Relaxed crystal structures

Li2AgAl2 (R-3m), relaxed in r2SCAN:
{"group": "R-3m", "cell": {"a": 4.38, "c": 13.713}, "sites": [["Li", "6c", 0, 0, 0.1961], ["Ag", "3a", 0, 0, 0], ["Al", "6c", 0, 0, 0.397]]}

LiPt2Ag2 (R-3m), relaxed in r2SCAN:
{"group": "R-3m", "cell": {"a": 2.773, "c": 34.49}, "sites": [["Li", "3a", 0, 0, 0], ["Ag", "6c", 0, 0, 0.2016], ["Pt", "6c", 0, 0, 0.3945]]}

LiPd2Ag2 (R-3m), relaxed in r2SCAN:
{"group": "R-3m", "cell": {"a": 2.816, "c": 33.655}, "sites": [["Li", "3a", 0, 0, 0], ["Ag", "6c", 0, 0, 0.2025], ["Pd", "6c", 0, 0, 0.3948]]}

Li2Cu2H (R-3m), relaxed in PBEsol:
{"group": "R-3m", "cell": {"a": 2.577, "c": 26.029}, "sites": [["H", "3a", 0, 0, 0], ["Li", "6c", 0, 0, 0.3782], ["Cu", "6c", 0, 0, 0.2059]]}

Li3Pd2 (R-3m), relaxed in r2SCAN:
{"group": "R-3m", "cell": {"a": 4.222, "c": 13.228}, "sites": [["Li", "3a", 0, 0, 0], ["Li", "6c", 0, 0, 0.1999], ["Pd", "6c", 0, 0, 0.3968]]}

Li3Pd2 (R-3m), relaxed in PBEsol:
{"group": "R-3m", "cell": {"a": 2.769, "c": 32.509}, "sites": [["Li", "3a", 0, 0, 0], ["Li", "6c", 0, 0, 0.1256], ["Pd", "6c", 0, 0, 0.2696]]}

Li3Ir2 (R-3m), relaxed in r2SCAN:
{"group": "R-3m", "cell": {"a": 2.67, "c": 33.923}, "sites": [["Li", "3a", 0, 0, 0], ["Li", "6c", 0, 0, 0.1258], ["Ir", "6c", 0, 0, 0.269]]}

Li3Pd2 (R-3m), relaxed in r2SCAN:
{"group": "R-3m", "cell": {"a": 2.801, "c": 32.539}, "sites": [["Li", "3a", 0, 0, 0], ["Li", "6c", 0, 0, 0.1252], ["Pd", "6c", 0, 0, 0.2699]]}
